Relaxed structures from a DFT study of CH3C(CH2)(CH3)N adsorbed on Si-terminated tetragonal MoSi2(112) precovered with 16.9 Si per nm²

They can include metastable forms and reference structures, such as a clean host or a free molecule. Learned potentials proposed many of the starting structures, and made any amorphous part.

A slab (C4H8Mo24NSi81), relaxed in rev-vdW-DF2 with the first 48 atoms held:
118
Lattice="12.8556 0 0 -3.222 9.6417 0 0 0 27.5" pbc="T T F"
Si 3.178 3.18 6
Si 9.606 3.18 6
Si -0.039 6.394 6
Si 6.389 6.394 6
Si 3.172 9.608 6
Si 9.6 9.608 6
Si 5.609 2.397 6.673
Si 12.036 2.397 6.673
Si 2.392 5.611 6.673
Si 8.82 5.611 6.673
Si -0.825 8.825 6.673
Si 5.603 8.825 6.673
Mo 1.581 1.583 7.321
Mo 8.009 1.583 7.321
Mo 4.793 4.797 7.321
Mo 11.22 4.797 7.321
Mo 1.576 8.011 7.321
Mo 8.004 8.011 7.321
Si 3.982 0.769 7.968
Si 10.41 0.769 7.968
Si 0.765 3.983 7.968
Si 7.193 3.983 7.968
Si 3.977 7.197 7.968
Si 10.404 7.197 7.968
Si 3.196 3.199 8.641
Si 9.624 3.199 8.641
Si -0.02 6.413 8.641
Si 6.407 6.413 8.641
Si 3.191 9.627 8.641
Si 9.619 9.627 8.641
Mo 5.597 2.385 9.289
Mo 12.024 2.385 9.289
Mo 2.38 5.599 9.289
Mo 8.808 5.599 9.289
Mo -0.836 8.813 9.289
Mo 5.591 8.813 9.289
Si 1.57 1.571 9.937
Si 7.997 1.571 9.937
Si 4.781 4.785 9.937
Si 11.209 4.785 9.937
Si 1.564 7.999 9.937
Si 7.992 7.999 9.937
Si 4 0.787 10.609
Si 10.428 0.787 10.609
Si 0.784 4.001 10.609
Si 7.212 4.001 10.609
Si 3.995 7.215 10.609
Si 10.423 7.215 10.609
Mo 9.612 9.63 11.241
Mo 3.188 3.194 11.297
Mo 9.604 3.182 11.278
Mo -0.003 6.383 11.297
Mo 6.408 6.424 11.325
Mo 3.171 9.625 11.303
Si 5.571 2.413 11.899
Si 12.033 2.42 11.886
Si 2.377 5.604 11.939
Si -0.818 8.775 11.891
Si 5.598 8.817 11.905
Si 8.842 5.578 11.991
Si 1.621 7.972 12.539
Si 8.028 8.07 12.474
Si 1.577 1.594 12.558
Si 8.005 1.599 12.601
Si 4.797 4.834 12.64
Si 11.171 4.785 12.73
Mo 10.413 0.86 13.182
Mo 7.127 3.973 13.221
Mo -2.364 7.245 13.174
Mo 4.002 0.726 13.253
Mo 0.829 3.956 13.275
Mo 4.029 7.279 13.267
Si 9.483 3.194 13.847
Si 9.459 9.589 13.786
Si 3.225 3.114 13.851
Si 0.029 6.388 13.885
Si 6.783 6.401 13.853
Si 3.112 9.566 13.858
Si -1.237 9.36 14.429
Si 11.667 2.918 14.542
Si 5.475 9.32 14.526
Si 5.843 2.194 14.556
Si 2.933 5.342 14.572
Si 8.765 7.365 14.998
Si 0.971 8.394 15.065
Si 1.247 2.603 15.504
Si 6.044 4.59 15.512
Si 11.093 0.042 15.583
Si -1.694 6.569 15.648
Si 5.32 6.827 15.675
Si 3.415 1.485 15.8
Si 8.244 3.813 15.841
Si 3.03 7.627 15.885
Si 0.518 4.945 15.984
Si -0.9 8.686 16.633
Si 4.345 9.502 16.589
Si -0.282 1.305 16.935
Si 5.087 2.871 16.864
Si 11.644 3.512 16.906
Si 2.647 5.454 16.942
Si 9.839 5.129 16.989
Si 6.687 8.204 17.091
Si 7.3 2.066 17.2
Si 8.923 7.342 17.445
N 5.451 9.107 17.925
Si -2.537 9.178 18.331
H 9.372 2.236 18.523
C 8.385 1.811 18.784
C 8.568 0.301 19.154
H 3.196 9.6 19.347
H 10.724 0.461 19.436
H 8.014 2.371 19.657
C 4.117 9.456 19.937
C 9.834 0.13 19.995
H 4.208 8.384 20.162
H 6.75 8.716 20.279
H 7.229 0.371 20.88
H 9.77 0.729 20.915

A slab (C4H8Mo24NSi81), relaxed in rev-vdW-DF2 with the first 48 atoms held:
118
Lattice="12.8556 0 0 -3.222 9.6417 0 0 0 27.5" pbc="T T F"
Si 3.178 3.18 6
Si 9.606 3.18 6
Si -0.039 6.394 6
Si 6.389 6.394 6
Si 3.172 9.608 6
Si 9.6 9.608 6
Si 5.609 2.397 6.673
Si 12.036 2.397 6.673
Si 2.392 5.611 6.673
Si 8.82 5.611 6.673
Si -0.825 8.825 6.673
Si 5.603 8.825 6.673
Mo 1.581 1.583 7.321
Mo 8.009 1.583 7.321
Mo 4.793 4.797 7.321
Mo 11.22 4.797 7.321
Mo 1.576 8.011 7.321
Mo 8.004 8.011 7.321
Si 3.982 0.769 7.968
Si 10.41 0.769 7.968
Si 0.765 3.983 7.968
Si 7.193 3.983 7.968
Si 3.977 7.197 7.968
Si 10.404 7.197 7.968
Si 3.196 3.199 8.641
Si 9.624 3.199 8.641
Si -0.02 6.413 8.641
Si 6.407 6.413 8.641
Si 3.191 9.627 8.641
Si 9.619 9.627 8.641
Mo 5.597 2.385 9.289
Mo 12.024 2.385 9.289
Mo 2.38 5.599 9.289
Mo 8.808 5.599 9.289
Mo -0.836 8.813 9.289
Mo 5.591 8.813 9.289
Si 1.57 1.571 9.937
Si 7.997 1.571 9.937
Si 4.781 4.785 9.937
Si 11.209 4.785 9.937
Si 1.564 7.999 9.937
Si 7.992 7.999 9.937
Si 4 0.787 10.609
Si 10.428 0.787 10.609
Si 0.784 4.001 10.609
Si 7.212 4.001 10.609
Si 3.995 7.215 10.609
Si 10.423 7.215 10.609
Mo 3.175 9.633 11.249
Mo 3.185 3.214 11.334
Mo 9.604 3.177 11.284
Mo -0.026 6.388 11.269
Mo 6.427 6.425 11.344
Mo 9.633 9.634 11.3
Si 5.569 2.427 11.897
Si 12.019 2.392 11.905
Si -0.826 8.797 11.889
Si 2.35 5.585 11.974
Si 8.841 5.58 11.997
Si 5.6 8.8 11.952
Si 1.593 8.014 12.348
Si 1.645 1.588 12.527
Si 8.026 8.099 12.506
Si 8.017 1.588 12.587
Si 4.801 4.881 12.628
Si 11.138 4.771 12.731
Mo 4.08 0.705 13.212
Mo 10.415 0.812 13.241
Mo 7.119 3.961 13.234
Mo -2.326 7.272 13.239
Mo 3.898 7.307 13.193
Mo 0.738 3.91 13.273
Si 6.439 0.016 13.737
Si 0.044 6.344 13.816
Si 9.421 3.14 13.882
Si 3.118 3.407 13.907
Si 6.939 6.354 13.924
Si 9.597 9.611 13.879
Si -0.8 9.038 14.491
Si 11.592 2.947 14.568
Si 5.909 2.156 14.659
Si 1.654 8.008 14.729
Si 5.333 9.304 14.663
Si 3.195 5.598 14.872
Si 1.069 1.928 15.102
Si 8.771 7.404 15.121
Si 3.439 1.745 15.534
Si 5.925 4.564 15.494
Si 5.241 6.846 15.463
Si -1.701 6.276 15.613
Si 7.734 9.57 15.63
Si 0.433 4.879 15.837
Si 8.123 3.724 15.887
Si -0.909 8.255 16.646
Si 12.433 1.248 16.948
Si 6.856 1.956 16.871
Si 11.644 3.478 16.911
Si 4.149 9.319 16.931
Si 4.733 3.106 17.047
Si 9.753 5.002 17.037
Si 2.058 7.905 17.049
Si 2.408 5.485 17.09
Si 6.295 8.222 17.087
Si 8.665 7.137 17.557
N 0.476 8.412 17.725
Si -2.613 9.006 18.023
H -0.961 6.517 19.106
C 0.082 8.437 19.179
H 2.227 0.7 19.263
C -1.232 9.267 19.377
H 0.76 6.392 19.546
H 4.627 0.474 19.589
C -0.148 7.001 19.675
H 2.141 8.514 19.891
C 1.211 9.102 19.973
H -1.592 9.122 20.407
H -0.425 6.993 20.74
H 0.951 9.171 21.039

A slab (C4H8Mo24NSi81), relaxed in rev-vdW-DF2 with the first 48 atoms held:
118
Lattice="12.8556 0 0 -3.222 9.6417 0 0 0 27.5" pbc="T T F"
Si 3.178 3.18 6
Si 9.606 3.18 6
Si -0.039 6.394 6
Si 6.389 6.394 6
Si 3.172 9.608 6
Si 9.6 9.608 6
Si 5.609 2.397 6.673
Si 12.036 2.397 6.673
Si 2.392 5.611 6.673
Si 8.82 5.611 6.673
Si -0.825 8.825 6.673
Si 5.603 8.825 6.673
Mo 1.581 1.583 7.321
Mo 8.009 1.583 7.321
Mo 4.793 4.797 7.321
Mo 11.22 4.797 7.321
Mo 1.576 8.011 7.321
Mo 8.004 8.011 7.321
Si 3.982 0.769 7.968
Si 10.41 0.769 7.968
Si 0.765 3.983 7.968
Si 7.193 3.983 7.968
Si 3.977 7.197 7.968
Si 10.404 7.197 7.968
Si 3.196 3.199 8.641
Si 9.624 3.199 8.641
Si -0.02 6.413 8.641
Si 6.407 6.413 8.641
Si 3.191 9.627 8.641
Si 9.619 9.627 8.641
Mo 5.597 2.385 9.289
Mo 12.024 2.385 9.289
Mo 2.38 5.599 9.289
Mo 8.808 5.599 9.289
Mo -0.836 8.813 9.289
Mo 5.591 8.813 9.289
Si 1.57 1.571 9.937
Si 7.997 1.571 9.937
Si 4.781 4.785 9.937
Si 11.209 4.785 9.937
Si 1.564 7.999 9.937
Si 7.992 7.999 9.937
Si 4 0.787 10.609
Si 10.428 0.787 10.609
Si 0.784 4.001 10.609
Si 7.212 4.001 10.609
Si 3.995 7.215 10.609
Si 10.423 7.215 10.609
Mo 3.175 3.196 11.315
Mo 9.61 3.187 11.275
Mo -0.001 6.373 11.311
Mo 6.421 6.418 11.291
Mo 3.164 9.635 11.285
Mo 9.616 9.637 11.272
Si 5.557 2.411 11.898
Si 12.018 2.409 11.908
Si 2.381 5.596 11.943
Si -0.825 8.774 11.906
Si 5.59 8.825 11.918
Si 8.834 5.588 11.99
Si 1.61 1.597 12.544
Si 1.634 7.975 12.514
Si 8.005 8.074 12.476
Si 7.993 1.604 12.568
Si 4.778 4.837 12.611
Si 11.163 4.785 12.732
Mo 4.03 0.698 13.247
Mo 10.373 0.85 13.208
Mo 7.098 3.991 13.207
Mo -2.36 7.245 13.213
Mo 4.04 7.253 13.167
Mo 0.815 3.938 13.354
Si 9.451 3.189 13.828
Si 6.673 6.427 13.8
Si 3.138 9.547 13.819
Si 9.455 9.547 13.813
Si 3.243 3.171 13.919
Si 0.042 6.396 13.877
Si 5.9 2.158 14.532
Si -1.171 9.324 14.49
Si 11.609 2.896 14.556
Si 2.862 5.432 14.614
Si 5.379 9.37 14.685
Si 8.687 7.364 15.001
Si 1.157 8.353 15.075
Si 1.195 2.176 15.269
Si 5.897 4.605 15.457
Si 11.053 0.041 15.576
Si 5.094 6.88 15.617
Si 3.483 1.514 15.744
Si 8.158 3.924 15.706
Si -1.642 6.452 15.686
Si 0.376 4.912 15.959
Si 3.004 7.732 16.505
Si -0.845 8.531 16.653
Si 5.194 2.802 16.832
Si 11.724 3.278 16.942
Si -0.228 1.156 16.952
Si 9.628 5.234 16.963
Si 2.491 5.417 17.001
Si 6.539 8.241 16.967
Si 4.557 9.556 16.996
Si 7.491 2.252 17.274
Si 8.79 7.374 17.451
N 10.392 3.914 17.882
Si -2.519 9.066 18.333
H 10.18 1.217 18.639
H 7.684 4.125 18.825
C 8.168 3.128 18.855
C 9.703 3.309 19.079
C 10.313 1.956 19.445
H 11.388 2.044 19.663
H 7.757 2.625 19.747
H 9.488 5.273 20.012
H 9.816 1.565 20.346
C 9.905 4.283 20.253
H 10.979 4.404 20.462
H 9.407 3.909 21.16

A slab (C4H8Mo24NSi81), relaxed in rev-vdW-DF2 with the first 48 atoms held:
118
Lattice="12.8556 0 0 -3.222 9.6417 0 0 0 27.5" pbc="T T F"
Si 3.178 3.18 6
Si 9.606 3.18 6
Si -0.039 6.394 6
Si 6.389 6.394 6
Si 3.172 9.608 6
Si 9.6 9.608 6
Si 5.609 2.397 6.673
Si 12.036 2.397 6.673
Si 2.392 5.611 6.673
Si 8.82 5.611 6.673
Si -0.825 8.825 6.673
Si 5.603 8.825 6.673
Mo 1.581 1.583 7.321
Mo 8.009 1.583 7.321
Mo 4.793 4.797 7.321
Mo 11.22 4.797 7.321
Mo 1.576 8.011 7.321
Mo 8.004 8.011 7.321
Si 3.982 0.769 7.968
Si 10.41 0.769 7.968
Si 0.765 3.983 7.968
Si 7.193 3.983 7.968
Si 3.977 7.197 7.968
Si 10.404 7.197 7.968
Si 3.196 3.199 8.641
Si 9.624 3.199 8.641
Si -0.02 6.413 8.641
Si 6.407 6.413 8.641
Si 3.191 9.627 8.641
Si 9.619 9.627 8.641
Mo 5.597 2.385 9.289
Mo 12.024 2.385 9.289
Mo 2.38 5.599 9.289
Mo 8.808 5.599 9.289
Mo -0.836 8.813 9.289
Mo 5.591 8.813 9.289
Si 1.57 1.571 9.937
Si 7.997 1.571 9.937
Si 4.781 4.785 9.937
Si 11.209 4.785 9.937
Si 1.564 7.999 9.937
Si 7.992 7.999 9.937
Si 4 0.787 10.609
Si 10.428 0.787 10.609
Si 0.784 4.001 10.609
Si 7.212 4.001 10.609
Si 3.995 7.215 10.609
Si 10.423 7.215 10.609
Mo 3.184 3.181 11.285
Mo 9.6 3.177 11.287
Mo -0.013 6.394 11.304
Mo 6.417 6.422 11.289
Mo 3.162 9.632 11.274
Mo 9.62 9.635 11.283
Si 5.569 2.408 11.894
Si 12.024 2.411 11.896
Si 2.383 5.609 11.917
Si -0.819 8.79 11.941
Si 5.602 8.83 11.924
Si 8.823 5.585 12.002
Si 1.636 7.98 12.499
Si 8.016 8.091 12.483
Si 1.596 1.599 12.567
Si 7.987 1.597 12.602
Si 4.779 4.823 12.599
Si 11.158 4.788 12.704
Mo 4.023 7.252 13.149
Mo 10.409 0.858 13.235
Mo 7.095 3.982 13.225
Mo -2.383 7.245 13.191
Mo 4.039 0.726 13.325
Mo 0.815 3.971 13.253
Si 3.199 3.172 13.847
Si 6.676 6.418 13.79
Si 3.185 9.555 13.781
Si 9.53 9.598 13.838
Si 9.434 3.18 13.863
Si 0.02 6.395 13.878
Si 11.636 2.983 14.516
Si 5.927 2.16 14.636
Si 2.928 5.41 14.552
Si -1.155 9.332 14.633
Si 5.374 9.439 14.682
Si 8.677 7.398 14.988
Si 1.224 8.269 14.999
Si 1.18 2.583 15.42
Si 5.974 4.675 15.491
Si 11.096 0.081 15.626
Si -1.805 6.475 15.594
Si 5.168 6.979 15.593
Si 3.41 1.661 15.769
Si 8.138 3.771 15.841
Si 0.497 4.934 15.922
Si 3.023 7.656 16.463
Si -0.686 8.28 16.706
Si -0.448 1.555 16.917
Si 6.813 2.095 16.878
Si 11.569 3.676 16.875
Si 4.683 3.307 17.008
Si 9.7 5.073 16.98
Si 2.586 5.337 16.962
Si 6.504 8.357 17.023
Si 4.413 9.54 16.964
Si 8.69 7.159 17.441
N 0.205 0.693 18.239
Si -2.462 8.675 18.21
H 2.704 1.477 18.997
H 1.621 2.882 19.19
C 0.688 0.97 19.639
C 1.898 1.903 19.615
C -2.145 9.143 20.035
H -0.758 2.525 20.1
H -1.119 9.027 20.408
H 11.542 0.872 20.477
C -0.442 1.543 20.489
H 2.286 2.066 20.632
H -2.846 8.7 20.755
H -0.11 1.675 21.53

A slab (C4H8Mo24NSi81), relaxed in rev-vdW-DF2 with the first 48 atoms held:
118
Lattice="12.8556 0 0 -3.222 9.6417 0 0 0 27.5" pbc="T T F"
Si 3.178 3.18 6
Si 9.606 3.18 6
Si -0.039 6.394 6
Si 6.389 6.394 6
Si 3.172 9.608 6
Si 9.6 9.608 6
Si 5.609 2.397 6.673
Si 12.036 2.397 6.673
Si 2.392 5.611 6.673
Si 8.82 5.611 6.673
Si -0.825 8.825 6.673
Si 5.603 8.825 6.673
Mo 1.581 1.583 7.321
Mo 8.009 1.583 7.321
Mo 4.793 4.797 7.321
Mo 11.22 4.797 7.321
Mo 1.576 8.011 7.321
Mo 8.004 8.011 7.321
Si 3.982 0.769 7.968
Si 10.41 0.769 7.968
Si 0.765 3.983 7.968
Si 7.193 3.983 7.968
Si 3.977 7.197 7.968
Si 10.404 7.197 7.968
Si 3.196 3.199 8.641
Si 9.624 3.199 8.641
Si -0.02 6.413 8.641
Si 6.407 6.413 8.641
Si 3.191 9.627 8.641
Si 9.619 9.627 8.641
Mo 5.597 2.385 9.289
Mo 12.024 2.385 9.289
Mo 2.38 5.599 9.289
Mo 8.808 5.599 9.289
Mo -0.836 8.813 9.289
Mo 5.591 8.813 9.289
Si 1.57 1.571 9.937
Si 7.997 1.571 9.937
Si 4.781 4.785 9.937
Si 11.209 4.785 9.937
Si 1.564 7.999 9.937
Si 7.992 7.999 9.937
Si 4 0.787 10.609
Si 10.428 0.787 10.609
Si 0.784 4.001 10.609
Si 7.212 4.001 10.609
Si 3.995 7.215 10.609
Si 10.423 7.215 10.609
Mo 3.179 3.184 11.294
Mo 9.599 3.184 11.29
Mo -0.011 6.387 11.312
Mo 6.417 6.42 11.289
Mo 3.158 9.629 11.271
Mo 9.624 9.631 11.27
Si 5.571 2.413 11.894
Si 12.022 2.415 11.908
Si 2.379 5.602 11.926
Si -0.813 8.788 11.925
Si 5.597 8.827 11.914
Si 8.833 5.584 11.998
Si 1.634 7.974 12.492
Si 8.019 8.088 12.467
Si 1.592 1.594 12.574
Si 7.989 1.61 12.604
Si 4.785 4.829 12.601
Si 11.158 4.779 12.748
Mo 10.393 0.849 13.194
Mo 7.104 3.987 13.226
Mo -2.361 7.247 13.206
Mo 4.021 7.255 13.155
Mo 4.05 0.741 13.3
Mo 0.797 3.965 13.3
Si 6.699 6.42 13.785
Si 3.174 9.569 13.767
Si 9.53 9.588 13.814
Si 3.206 3.158 13.851
Si 9.467 3.201 13.871
Si 0.025 6.374 13.909
Si 5.945 2.176 14.644
Si 11.642 2.9 14.624
Si 2.929 5.404 14.557
Si -1.13 9.289 14.565
Si 5.357 9.438 14.643
Si 8.704 7.371 14.977
Si 1.246 8.273 14.979
Si 11.026 0.01 15.499
Si 1.29 2.637 15.464
Si 6.023 4.684 15.503
Si 5.202 6.978 15.592
Si -1.733 6.575 15.684
Si 3.474 1.602 15.78
Si 8.207 3.845 15.865
Si 0.543 4.896 16.063
Si 3.062 7.678 16.436
Si -0.213 1.181 16.648
Si -0.637 8.515 16.764
Si 6.88 2.139 16.877
Si 4.451 9.571 16.935
Si 4.72 3.306 16.991
Si 11.596 3.633 17.025
Si 9.792 5.137 17.042
Si 2.679 5.361 16.971
Si 6.522 8.355 17.025
Si 8.755 7.277 17.435
N 11.995 2.196 17.947
Si -2.627 9.099 17.975
H 1.84 2.284 18.563
H 1.047 3.775 19.131
C -0.209 1.993 19.281
C 1.155 2.696 19.325
C 0.005 0.461 19.537
H 8.665 9.64 19.781
H 11.585 3.65 20.208
H 10.732 2.087 20.305
H 1.63 2.567 20.31
H 0.652 0.332 20.419
C 11.72 2.567 20.357
H -0.716 2.409 21.362

A slab (Mo24Si81), relaxed in rev-vdW-DF2 with the first 48 atoms held:
105
Lattice="12.8556 0 0 -3.222 9.6417 0 0 0 27.5" pbc="T T F"
Si 3.178 3.18 6
Si 9.606 3.18 6
Si -0.039 6.394 6
Si 6.389 6.394 6
Si 3.172 9.608 6
Si 9.6 9.608 6
Si 5.609 2.397 6.673
Si 12.036 2.397 6.673
Si 2.392 5.611 6.673
Si 8.82 5.611 6.673
Si -0.825 8.825 6.673
Si 5.603 8.825 6.673
Mo 1.581 1.583 7.321
Mo 8.009 1.583 7.321
Mo 4.793 4.797 7.321
Mo 11.22 4.797 7.321
Mo 1.576 8.011 7.321
Mo 8.004 8.011 7.321
Si 3.982 0.769 7.968
Si 10.41 0.769 7.968
Si 0.765 3.983 7.968
Si 7.193 3.983 7.968
Si 3.977 7.197 7.968
Si 10.404 7.197 7.968
Si 3.196 3.199 8.641
Si 9.624 3.199 8.641
Si -0.02 6.413 8.641
Si 6.407 6.413 8.641
Si 3.191 9.627 8.641
Si 9.619 9.627 8.641
Mo 5.597 2.385 9.289
Mo 12.024 2.385 9.289
Mo 2.38 5.599 9.289
Mo 8.808 5.599 9.289
Mo -0.836 8.813 9.289
Mo 5.591 8.813 9.289
Si 1.57 1.571 9.937
Si 7.997 1.571 9.937
Si 4.781 4.785 9.937
Si 11.209 4.785 9.937
Si 1.564 7.999 9.937
Si 7.992 7.999 9.937
Si 4 0.787 10.609
Si 10.428 0.787 10.609
Si 0.784 4.001 10.609
Si 7.212 4.001 10.609
Si 3.995 7.215 10.609
Si 10.423 7.215 10.609
Mo 3.177 3.201 11.303
Mo 9.606 3.184 11.281
Mo -0.02 6.383 11.28
Mo 6.415 6.42 11.307
Mo 3.176 9.625 11.259
Mo 9.629 9.632 11.312
Si 5.585 2.418 11.887
Si 12.018 2.399 11.91
Si 2.365 5.589 11.927
Si -0.832 8.799 11.914
Si 5.607 8.814 11.924
Si 8.823 5.587 12.011
Si 1.59 8.024 12.364
Si 1.636 1.584 12.527
Si 8.015 8.077 12.53
Si 8.013 1.587 12.603
Si 4.785 4.84 12.617
Si 11.132 4.77 12.75
Mo 4.068 0.729 13.217
Mo 10.409 0.818 13.223
Mo 7.111 3.979 13.222
Mo 3.947 7.271 13.196
Mo 0.794 3.931 13.304
Mo -2.333 7.267 13.265
Si 0.017 6.332 13.84
Si 3.211 9.631 13.769
Si 9.43 3.143 13.88
Si 3.199 3.212 13.875
Si 6.662 6.418 13.854
Si 9.62 9.611 13.902
Si 5.912 2.178 14.639
Si 11.615 2.928 14.574
Si 2.875 5.449 14.598
Si -0.787 8.99 14.569
Si 1.729 7.901 14.748
Si 5.366 9.243 14.662
Si 8.672 7.382 15.028
Si 1.123 1.956 15.123
Si 5.979 4.615 15.497
Si 4.992 6.809 15.589
Si 7.763 9.617 15.606
Si 3.452 1.574 15.656
Si -1.658 6.407 15.708
Si 8.151 3.736 15.885
Si 0.405 4.865 15.883
Si -0.676 8.345 16.828
Si 6.829 1.98 16.864
Si 11.643 3.428 16.931
Si 2.457 5.585 16.949
Si 4.104 9.311 16.9
Si -0.339 1.208 16.95
Si 4.712 3.167 16.988
Si 9.779 5.021 17.044
Si 6.294 8.235 17.01
Si 1.925 8.01 17.082
Si 8.698 7.176 17.433
Si -2.61 8.952 18.122
